Relaxed structures from a DFT study of the Ni vacancy on Al-terminated CsCl-type NiAl(111)

They can include metastable forms and reference structures, such as a clean host or a free molecule. Learned potentials proposed many of the starting structures, and made any amorphous part.

A slab (Al54Ni44), relaxed in r2SCAN with the first 45 atoms held:
98
Lattice="12.1499 0 0 6.075 10.5221 0 0 0 23" pbc="T T F"
Al 0 0 6.5
Al 4.05 0 6.5
Al 8.1 0 6.5
Al 2.025 3.507 6.5
Al 6.075 3.507 6.5
Al 10.125 3.507 6.5
Al 4.05 7.015 6.5
Al 8.1 7.015 6.5
Al 12.15 7.015 6.5
Ni 2.025 1.169 7.327
Ni 6.075 1.169 7.327
Ni 10.125 1.169 7.327
Ni 4.05 4.676 7.327
Ni 8.1 4.676 7.327
Ni 12.15 4.676 7.327
Ni 6.075 8.184 7.327
Ni 10.125 8.184 7.327
Ni 14.175 8.184 7.327
Al 4.05 2.338 8.153
Al 8.1 2.338 8.153
Al 12.15 2.338 8.153
Al 6.075 5.846 8.153
Al 10.125 5.846 8.153
Al 14.175 5.846 8.153
Al 8.1 9.353 8.153
Al 12.15 9.353 8.153
Al 16.2 9.353 8.153
Ni 0 0 8.98
Ni 4.05 0 8.98
Ni 8.1 0 8.98
Ni 2.025 3.507 8.98
Ni 6.075 3.507 8.98
Ni 10.125 3.507 8.98
Ni 4.05 7.015 8.98
Ni 8.1 7.015 8.98
Ni 12.15 7.015 8.98
Al 2.025 1.169 9.807
Al 6.075 1.169 9.807
Al 10.125 1.169 9.807
Al 4.05 4.676 9.807
Al 8.1 4.676 9.807
Al 12.15 4.676 9.807
Al 6.075 8.184 9.807
Al 10.125 8.184 9.807
Al 14.175 8.184 9.807
Ni 4.046 2.336 10.613
Ni 8.104 2.336 10.613
Ni 6.075 5.851 10.613
Ni 12.15 2.311 10.686
Ni 10.123 5.845 10.657
Ni 14.177 5.845 10.657
Ni 8.076 9.367 10.686
Ni 12.15 9.355 10.657
Ni 16.224 9.367 10.686
Al 6.075 3.507 11.439
Al 0 0 11.537
Al 10.132 3.504 11.461
Al 14.168 3.503 11.461
Al 8.1 7.023 11.46
Al 12.15 7.015 11.468
Al 16.2 7.023 11.461
Al 10.118 10.518 11.461
Al 14.182 10.518 11.461
Ni 2.045 1.181 12.327
Ni 6.075 1.153 12.272
Ni 10.105 1.181 12.326
Ni 4.035 4.685 12.272
Ni 8.114 4.685 12.272
Ni 12.15 4.67 12.308
Ni 6.075 8.161 12.326
Ni 10.12 8.187 12.308
Ni 14.18 8.187 12.308
Al 4.091 2.362 13.106
Al 8.059 2.362 13.107
Al 6.075 5.799 13.107
Al 12.15 2.279 13.217
Al 10.121 5.843 13.198
Al 14.179 5.844 13.198
Al 8.049 9.383 13.217
Al 12.15 9.357 13.198
Al 16.251 9.383 13.217
Ni 6.075 3.507 13.848
Ni 10.143 3.5 13.882
Ni 14.156 3.5 13.882
Ni 8.103 7.035 13.882
Ni 12.15 7.015 13.885
Ni 16.197 7.035 13.882
Ni 10.109 10.51 13.882
Ni 14.19 10.51 13.882
Al 6.075 1.178 14.699
Al 4.058 4.672 14.699
Al 8.092 4.672 14.699
Al 12.15 4.685 14.721
Al 10.132 8.18 14.721
Al 14.167 8.18 14.721
Al 2.29 1.323 14.771
Al 9.86 1.322 14.77
Al 6.075 7.878 14.77

A slab (Al54Ni44), relaxed in r2SCAN with the first 45 atoms held:
98
Lattice="12.1499 0 0 6.075 10.5221 0 0 0 23" pbc="T T F"
Al 0 0 6.5
Al 4.05 0 6.5
Al 8.1 0 6.5
Al 2.025 3.507 6.5
Al 6.075 3.507 6.5
Al 10.125 3.507 6.5
Al 4.05 7.015 6.5
Al 8.1 7.015 6.5
Al 12.15 7.015 6.5
Ni 2.025 1.169 7.327
Ni 6.075 1.169 7.327
Ni 10.125 1.169 7.327
Ni 4.05 4.676 7.327
Ni 8.1 4.676 7.327
Ni 12.15 4.676 7.327
Ni 6.075 8.184 7.327
Ni 10.125 8.184 7.327
Ni 14.175 8.184 7.327
Al 4.05 2.338 8.153
Al 8.1 2.338 8.153
Al 12.15 2.338 8.153
Al 6.075 5.846 8.153
Al 10.125 5.846 8.153
Al 14.175 5.846 8.153
Al 8.1 9.353 8.153
Al 12.15 9.353 8.153
Al 16.2 9.353 8.153
Ni 0 0 8.98
Ni 4.05 0 8.98
Ni 8.1 0 8.98
Ni 2.025 3.507 8.98
Ni 6.075 3.507 8.98
Ni 10.125 3.507 8.98
Ni 4.05 7.015 8.98
Ni 8.1 7.015 8.98
Ni 12.15 7.015 8.98
Al 2.025 1.169 9.807
Al 6.075 1.169 9.807
Al 10.125 1.169 9.807
Al 4.05 4.676 9.807
Al 8.1 4.676 9.807
Al 12.15 4.676 9.807
Al 6.075 8.184 9.807
Al 10.125 8.184 9.807
Al 14.175 8.184 9.807
Ni 8.119 2.347 10.648
Ni 12.168 2.328 10.594
Ni 10.127 5.824 10.648
Ni 6.067 5.85 10.574
Ni 12.148 9.354 10.644
Ni 4.021 2.353 10.657
Ni 14.18 5.801 10.687
Ni 8.073 9.37 10.657
Ni 16.241 9.37 10.687
Al 6.07 3.51 11.441
Al 8.095 7.018 11.441
Al 8.105 0 11.454
Al 10.192 3.469 11.494
Al 12.152 7.01 11.454
Al 16.194 7.018 11.454
Al 10.145 10.511 11.454
Al 12.143 0.08 11.608
Al 14.102 3.474 11.609
Ni 2.106 1.123 12.226
Ni 8.141 4.653 12.23
Ni 6.08 1.178 12.278
Ni 4.031 4.683 12.299
Ni 6.06 8.196 12.3
Ni 10.12 8.176 12.277
Ni 14.169 8.188 12.298
Ni 10.066 1.179 12.36
Ni 12.112 4.721 12.362
Al 6.125 5.816 13.006
Ni 12.215 2.3 13.059
Al 4.044 2.38 13.159
Al 8.072 2.362 13.171
Al 14.17 5.815 13.192
Al 10.091 5.859 13.17
Al 8.06 9.339 13.159
Al 12.106 9.378 13.184
Al 16.225 9.372 13.192
Ni 3.938 0.065 13.894
Ni 6.053 3.493 13.861
Ni 10.161 3.488 13.909
Ni 8.101 7.042 13.86
Ni 12.156 7.043 13.863
Ni 16.157 7.039 13.882
Ni 14.154 10.503 13.862
Al 1.837 1.28 14.529
Al 6.054 1.139 14.698
Al 8.074 4.694 14.661
Al 4.341 4.864 14.733
Al 6.059 7.836 14.733
Al 10.139 8.218 14.697
Al 14.129 8.212 14.7
Al 9.86 1.177 14.825
Al 12.008 4.906 14.83
Al 11.909 2.48 15.53

A slab (Al54Ni44), relaxed in r2SCAN with the first 45 atoms held:
98
Lattice="12.1499 0 0 6.075 10.5221 0 0 0 23" pbc="T T F"
Al 0 0 6.5
Al 4.05 0 6.5
Al 8.1 0 6.5
Al 2.025 3.507 6.5
Al 6.075 3.507 6.5
Al 10.125 3.507 6.5
Al 4.05 7.015 6.5
Al 8.1 7.015 6.5
Al 12.15 7.015 6.5
Ni 2.025 1.169 7.327
Ni 6.075 1.169 7.327
Ni 10.125 1.169 7.327
Ni 4.05 4.676 7.327
Ni 8.1 4.676 7.327
Ni 12.15 4.676 7.327
Ni 6.075 8.184 7.327
Ni 10.125 8.184 7.327
Ni 14.175 8.184 7.327
Al 4.05 2.338 8.153
Al 8.1 2.338 8.153
Al 12.15 2.338 8.153
Al 6.075 5.846 8.153
Al 10.125 5.846 8.153
Al 14.175 5.846 8.153
Al 8.1 9.353 8.153
Al 12.15 9.353 8.153
Al 16.2 9.353 8.153
Ni 0 0 8.98
Ni 4.05 0 8.98
Ni 8.1 0 8.98
Ni 2.025 3.507 8.98
Ni 6.075 3.507 8.98
Ni 10.125 3.507 8.98
Ni 4.05 7.015 8.98
Ni 8.1 7.015 8.98
Ni 12.15 7.015 8.98
Al 2.025 1.169 9.807
Al 6.075 1.169 9.807
Al 10.125 1.169 9.807
Al 4.05 4.676 9.807
Al 8.1 4.676 9.807
Al 12.15 4.676 9.807
Al 6.075 8.184 9.807
Al 10.125 8.184 9.807
Al 14.175 8.184 9.807
Ni 8.12 2.342 10.566
Ni 6.074 5.837 10.612
Ni 10.134 5.838 10.649
Ni 14.184 5.811 10.636
Ni 8.062 9.371 10.638
Ni 12.164 2.335 10.695
Ni 4.014 2.356 10.679
Ni 12.152 9.359 10.681
Ni 16.232 9.37 10.694
Al 8.103 7.012 11.442
Al 6.061 3.499 11.46
Al 10.179 3.488 11.526
Al 4.05 7.011 11.451
Al 12.162 7.05 11.458
Al 10.133 10.495 11.458
Al 14.155 10.509 11.49
Al 12.145 0.072 11.621
Al 14.12 3.481 11.608
Ni 2.107 1.129 12.211
Ni 12.156 4.793 12.192
Ni 6.013 1.15 12.324
Ni 10.05 1.158 12.26
Ni 4.038 4.679 12.287
Ni 8.128 4.677 12.279
Ni 6.07 8.173 12.276
Ni 10.128 8.162 12.292
Ni 14.19 8.172 12.294
Al 8.028 2.334 12.93
Al 6.112 5.812 13.055
Al 8.075 9.319 13.13
Al 4.014 2.377 13.21
Ni 12.177 2.421 13.195
Al 10.099 5.82 13.198
Al 14.192 5.807 13.181
Al 12.151 9.359 13.229
Al 16.224 9.353 13.197
Ni 3.922 0.042 13.899
Ni 6.092 3.438 13.945
Ni 12.168 6.943 13.887
Ni 8.105 7.042 13.864
Ni 16.177 7.02 13.876
Ni 8.201 0.108 14.012
Ni 9.932 3.405 13.987
Al 1.58 1.181 14.462
Al 12.062 4.459 14.507
Al 10.661 1.16 14.575
Al 4.295 4.824 14.713
Al 8.023 4.781 14.742
Al 6.066 7.948 14.714
Al 10.148 8.202 14.702
Al 14.151 8.185 14.695
Al 5.974 1.077 14.775
Al 8.264 2.216 15.498

A slab (Al54Ni44), relaxed in r2SCAN with the first 45 atoms held:
98
Lattice="12.1499 0 0 6.075 10.5221 0 0 0 23" pbc="T T F"
Al 0 0 6.5
Al 4.05 0 6.5
Al 8.1 0 6.5
Al 2.025 3.507 6.5
Al 6.075 3.507 6.5
Al 10.125 3.507 6.5
Al 4.05 7.015 6.5
Al 8.1 7.015 6.5
Al 12.15 7.015 6.5
Ni 2.025 1.169 7.327
Ni 6.075 1.169 7.327
Ni 10.125 1.169 7.327
Ni 4.05 4.676 7.327
Ni 8.1 4.676 7.327
Ni 12.15 4.676 7.327
Ni 6.075 8.184 7.327
Ni 10.125 8.184 7.327
Ni 14.175 8.184 7.327
Al 4.05 2.338 8.153
Al 8.1 2.338 8.153
Al 12.15 2.338 8.153
Al 6.075 5.846 8.153
Al 10.125 5.846 8.153
Al 14.175 5.846 8.153
Al 8.1 9.353 8.153
Al 12.15 9.353 8.153
Al 16.2 9.353 8.153
Ni 0 0 8.98
Ni 4.05 0 8.98
Ni 8.1 0 8.98
Ni 2.025 3.507 8.98
Ni 6.075 3.507 8.98
Ni 10.125 3.507 8.98
Ni 4.05 7.015 8.98
Ni 8.1 7.015 8.98
Ni 12.15 7.015 8.98
Al 2.025 1.169 9.807
Al 6.075 1.169 9.807
Al 10.125 1.169 9.807
Al 4.05 4.676 9.807
Al 8.1 4.676 9.807
Al 12.15 4.676 9.807
Al 6.075 8.184 9.807
Al 10.125 8.184 9.807
Al 14.175 8.184 9.807
Ni 8.104 2.331 10.641
Ni 6.074 5.846 10.589
Ni 10.133 5.845 10.641
Ni 4.029 2.341 10.658
Ni 12.177 2.323 10.681
Ni 14.173 5.827 10.674
Ni 8.087 9.37 10.658
Ni 12.141 9.358 10.657
Ni 16.215 9.364 10.674
Al 6.076 3.505 11.449
Al 8.102 7.015 11.449
Al 12.144 0.001 11.529
Al 10.143 3.497 11.454
Al 14.171 3.511 11.529
Al 4.051 7.014 11.454
Al 12.152 7.034 11.463
Al 10.132 10.518 11.469
Al 14.159 10.511 11.463
Ni 2.06 1.149 12.292
Ni 6.068 1.176 12.29
Ni 10.065 1.17 12.297
Ni 8.151 4.647 12.266
Ni 4.055 4.69 12.314
Ni 12.12 4.728 12.297
Ni 6.066 8.173 12.314
Ni 10.116 8.187 12.29
Ni 14.182 8.18 12.304
Al 6.132 5.813 13.016
Al 12.169 2.327 13.106
Al 8.08 2.346 13.189
Al 4.018 2.381 13.174
Al 14.183 5.798 13.189
Al 10.109 5.859 13.189
Al 8.047 9.359 13.174
Al 12.127 9.366 13.206
Al 16.245 9.369 13.19
Ni 3.947 0.059 13.904
Ni 6.053 3.481 13.873
Ni 10.121 3.509 13.876
Ni 8.112 7.047 13.872
Ni 12.172 6.988 13.883
Ni 16.167 7.033 13.884
Ni 14.209 10.516 13.883
Al 6.057 1.13 14.709
Al 8.053 4.704 14.686
Al 10.15 8.219 14.709
Al 14.141 8.203 14.712
Al 1.901 1.24 14.763
Al 10.071 1.226 14.777
Al 12.073 4.695 14.777
Al 4.352 4.86 14.753
Al 6.066 7.831 14.753
Ni 12.052 2.394 15.38

A slab (Al54Ni44), relaxed in r2SCAN with the first 45 atoms held:
98
Lattice="12.1499 0 0 6.075 10.5221 0 0 0 23" pbc="T T F"
Al 0 0 6.5
Al 4.05 0 6.5
Al 8.1 0 6.5
Al 2.025 3.507 6.5
Al 6.075 3.507 6.5
Al 10.125 3.507 6.5
Al 4.05 7.015 6.5
Al 8.1 7.015 6.5
Al 12.15 7.015 6.5
Ni 2.025 1.169 7.327
Ni 6.075 1.169 7.327
Ni 10.125 1.169 7.327
Ni 4.05 4.676 7.327
Ni 8.1 4.676 7.327
Ni 12.15 4.676 7.327
Ni 6.075 8.184 7.327
Ni 10.125 8.184 7.327
Ni 14.175 8.184 7.327
Al 4.05 2.338 8.153
Al 8.1 2.338 8.153
Al 12.15 2.338 8.153
Al 6.075 5.846 8.153
Al 10.125 5.846 8.153
Al 14.175 5.846 8.153
Al 8.1 9.353 8.153
Al 12.15 9.353 8.153
Al 16.2 9.353 8.153
Ni 0 0 8.98
Ni 4.05 0 8.98
Ni 8.1 0 8.98
Ni 2.025 3.507 8.98
Ni 6.075 3.507 8.98
Ni 10.125 3.507 8.98
Ni 4.05 7.015 8.98
Ni 8.1 7.015 8.98
Ni 12.15 7.015 8.98
Al 2.025 1.169 9.807
Al 6.075 1.169 9.807
Al 10.125 1.169 9.807
Al 4.05 4.676 9.807
Al 8.1 4.676 9.807
Al 12.15 4.676 9.807
Al 6.075 8.184 9.807
Al 10.125 8.184 9.807
Al 14.175 8.184 9.807
Ni 4.055 2.318 10.635
Ni 12.145 2.319 10.635
Ni 8.1 2.352 10.635
Ni 6.08 5.836 10.626
Ni 10.12 5.836 10.626
Ni 14.175 5.833 10.67
Ni 8.1 9.348 10.727
Ni 12.12 9.376 10.663
Ni 16.229 9.376 10.663
Al 8.1 0.001 11.448
Al 12.156 7.03 11.446
Al 16.194 7.03 11.446
Al 0.059 0.003 11.543
Al 3.991 0.003 11.543
Al 2.025 3.467 11.467
Al 6.068 3.502 11.45
Al 10.132 3.502 11.45
Al 8.1 7.038 11.471
Ni 6.038 8.158 12.248
Ni 10.162 8.157 12.248
Ni 6.096 1.173 12.271
Ni 10.104 1.173 12.271
Ni 4.042 4.716 12.265
Ni 8.1 4.664 12.256
Ni 12.158 4.716 12.265
Ni 14.175 8.198 12.288
Ni 2.025 1.171 12.626
Al 4.059 2.422 13.138
Al 12.141 2.422 13.138
Al 6.068 5.803 13.146
Al 10.132 5.802 13.146
Al 8.1 2.345 13.161
Al 14.175 5.88 13.214
Al 12.125 9.384 13.186
Al 16.224 9.384 13.186
Ni 8.1 9.217 13.314
Ni 14.175 3.6 13.848
Ni 8.1 6.882 13.839
Ni 8.1 0.008 13.867
Ni 6.065 3.497 13.865
Ni 10.135 3.497 13.865
Ni 4.079 7.059 13.857
Ni 12.121 7.059 13.857
Al 0.453 0.124 14.321
Al 3.597 0.124 14.322
Al 6.104 1.215 14.731
Al 10.096 1.215 14.731
Al 8.1 4.63 14.697
Al 4.046 4.738 14.708
Al 12.154 4.738 14.707
Al 6.169 8.031 14.661
Al 10.031 8.031 14.66
Al 14.175 8.205 14.702
